Relaxed crystal structures

Ni3ZnN (Pm-3m), relaxed in r2SCAN:
{"group": "Pm-3m", "cell": {"a": 3.725}, "sites": [["Ni", "3c", 0, 0.5, 0.5], ["Zn", "1a", 0, 0, 0], ["N", "1b", 0.5, 0.5, 0.5]]}

Ni4N (Pm-3m), relaxed in r2SCAN:
{"group": "Pm-3m", "cell": {"a": 3.699}, "sites": [["Ni", "3c", 0, 0.5, 0.5], ["Ni", "1a", 0, 0, 0], ["N", "1b", 0.5, 0.5, 0.5]]}

Ni3PtN (Pm-3m), relaxed in r2SCAN:
{"group": "Pm-3m", "cell": {"a": 3.772}, "sites": [["Ni", "3c", 0, 0.5, 0.5], ["Pt", "1a", 0, 0, 0], ["N", "1b", 0.5, 0.5, 0.5]]}

Ni3IrH (Pm-3m), relaxed in r2SCAN:
{"group": "Pm-3m", "cell": {"a": 3.632}, "sites": [["Ni", "3c", 0, 0.5, 0.5], ["Ir", "1a", 0, 0, 0], ["H", "1b", 0.5, 0.5, 0.5]]}

Ni3SiH (Pm-3m), relaxed in r2SCAN:
{"group": "Pm-3m", "cell": {"a": 3.534}, "sites": [["Ni", "3c", 0, 0.5, 0.5], ["Si", "1a", 0, 0, 0], ["H", "1b", 0.5, 0.5, 0.5]]}

Ni3PtB (Pm-3m), relaxed in r2SCAN:
{"group": "Pm-3m", "cell": {"a": 3.803}, "sites": [["Ni", "3c", 0, 0.5, 0.5], ["Pt", "1a", 0, 0, 0], ["B", "1b", 0.5, 0.5, 0.5]]}

Ni3CuN (Pm-3m), relaxed in r2SCAN:
{"group": "Pm-3m", "cell": {"a": 3.701}, "sites": [["Ni", "3c", 0, 0.5, 0.5], ["Cu", "1a", 0, 0, 0], ["N", "1b", 0.5, 0.5, 0.5]]}

Ni3PtH (Pm-3m), relaxed in r2SCAN:
{"group": "Pm-3m", "cell": {"a": 3.665}, "sites": [["Ni", "3c", 0, 0.5, 0.5], ["Pt", "1a", 0, 0, 0], ["H", "1b", 0.5, 0.5, 0.5]]}
